Relaxed structures: P42/mnm RuO2(100) on Fm-3m Li2Te(110)

2 cells of RuO2(100) on 1 of Li2Te(110), with [010] along [1-10]; the film is strained by +4.2% and +2.6% in the plane and −4.8% along its normal. The learned potential PET-MAD placed the film on the substrate, for up to three pairs of terminations. DFT then relaxed up to 6 Å on each side of the interface, with the rest of the substrate held and the rest of the film rigid, and the same atoms of each slab alone.

The interface (16 Li, 24 O, 12 Ru and 8 Te atoms), relaxed in r2SCAN+rVV10:
60
Lattice="4.5849 0 0 0 6.484 0 0 0 43.2" pbc="T T F"
Te 2.301 3.242 6.564
Li 0.009 1.809 6.737
Li 0.006 4.674 6.738
Te 0.003 0 8.825
Li 2.294 1.647 8.842
Li 2.293 4.837 8.838
Li 0 1.621 11.132
Te 2.292 3.242 11.132
Li 0 4.863 11.132
Te 0 0 13.425
Li 2.292 1.621 13.425
Li 2.292 4.863 13.425
Li 0 1.621 15.717
Te 2.292 3.242 15.717
Li 0 4.863 15.717
Te 0 0 18.009
Li 2.292 1.621 18.009
Li 2.292 4.863 18.009
Li 4.563 1.655 20.283
Te 2.281 3.244 20.262
Li 4.563 4.833 20.284
Te 0.088 0.004 22.519
Li 2.313 1.569 22.464
Li 2.312 4.921 22.464
O 2.661 1.729 24.235
O 2.66 4.771 24.236
Ru 3.419 0.008 25.006
Ru 3.327 3.25 25.205
O 4.33 1.609 25.864
O 4.33 4.892 25.864
O 2.006 0.009 26.37
O 1.97 3.251 26.434
Ru 1.137 1.605 27.212
Ru 1.137 4.896 27.212
O 0.278 0.009 28.062
O 0.271 3.251 28.062
O 2.576 1.624 28.5
O 2.576 4.879 28.501
Ru 3.418 3.253 29.346
Ru 3.412 0.011 29.354
O 4.252 1.63 30.206
O 4.252 4.872 30.206
O 1.957 0.012 30.604
O 1.957 3.254 30.604
Ru 1.129 1.621 31.471
Ru 1.129 4.863 31.471
O 0.297 0.002 32.328
O 0.297 3.244 32.328
O 2.588 1.625 32.751
O 2.588 4.867 32.751
Ru 3.426 0.004 33.606
Ru 3.426 3.246 33.606
O 4.252 1.624 34.472
O 4.252 4.866 34.472
O 2.01 0.002 34.909
O 2.01 3.244 34.909
Ru 1.047 1.617 35.75
Ru 1.047 4.859 35.75
O 0.506 3.24 36.646
O 0.506 6.482 36.646

The strained slab of P42/mnm RuO2(100) alone (24 O and 12 Ru atoms), relaxed in r2SCAN+rVV10:
36
Lattice="4.5849 0 0 0 6.484 0 0 0 25.6" pbc="T T F"
O 2.806 1.633 6.571
O 2.805 4.875 6.571
Ru 3.34 0.013 7.468
Ru 3.34 3.255 7.468
O 4.313 1.634 8.304
O 4.314 4.876 8.305
O 1.958 0.013 8.751
O 1.958 3.256 8.751
Ru 1.134 1.634 9.607
Ru 1.134 4.876 9.607
O 0.286 0.013 10.463
O 0.286 3.255 10.463
O 2.581 1.635 10.882
O 2.581 4.877 10.882
Ru 3.413 0.015 11.744
Ru 3.413 3.257 11.744
O 4.252 1.635 12.598
O 4.252 4.877 12.598
O 1.957 0.017 12.996
O 1.957 3.259 12.996
Ru 1.129 1.626 13.863
Ru 1.129 4.868 13.863
O 0.297 0.007 14.721
O 0.297 3.249 14.721
O 2.588 1.63 15.143
O 2.588 4.872 15.143
Ru 3.426 0.009 15.998
Ru 3.426 3.251 15.998
O 4.252 1.628 16.864
O 4.252 4.87 16.864
O 2.009 0.006 17.301
O 2.009 3.248 17.301
Ru 1.046 1.622 18.142
Ru 1.046 4.864 18.142
O 0.506 0.003 19.039
O 0.506 3.245 19.039
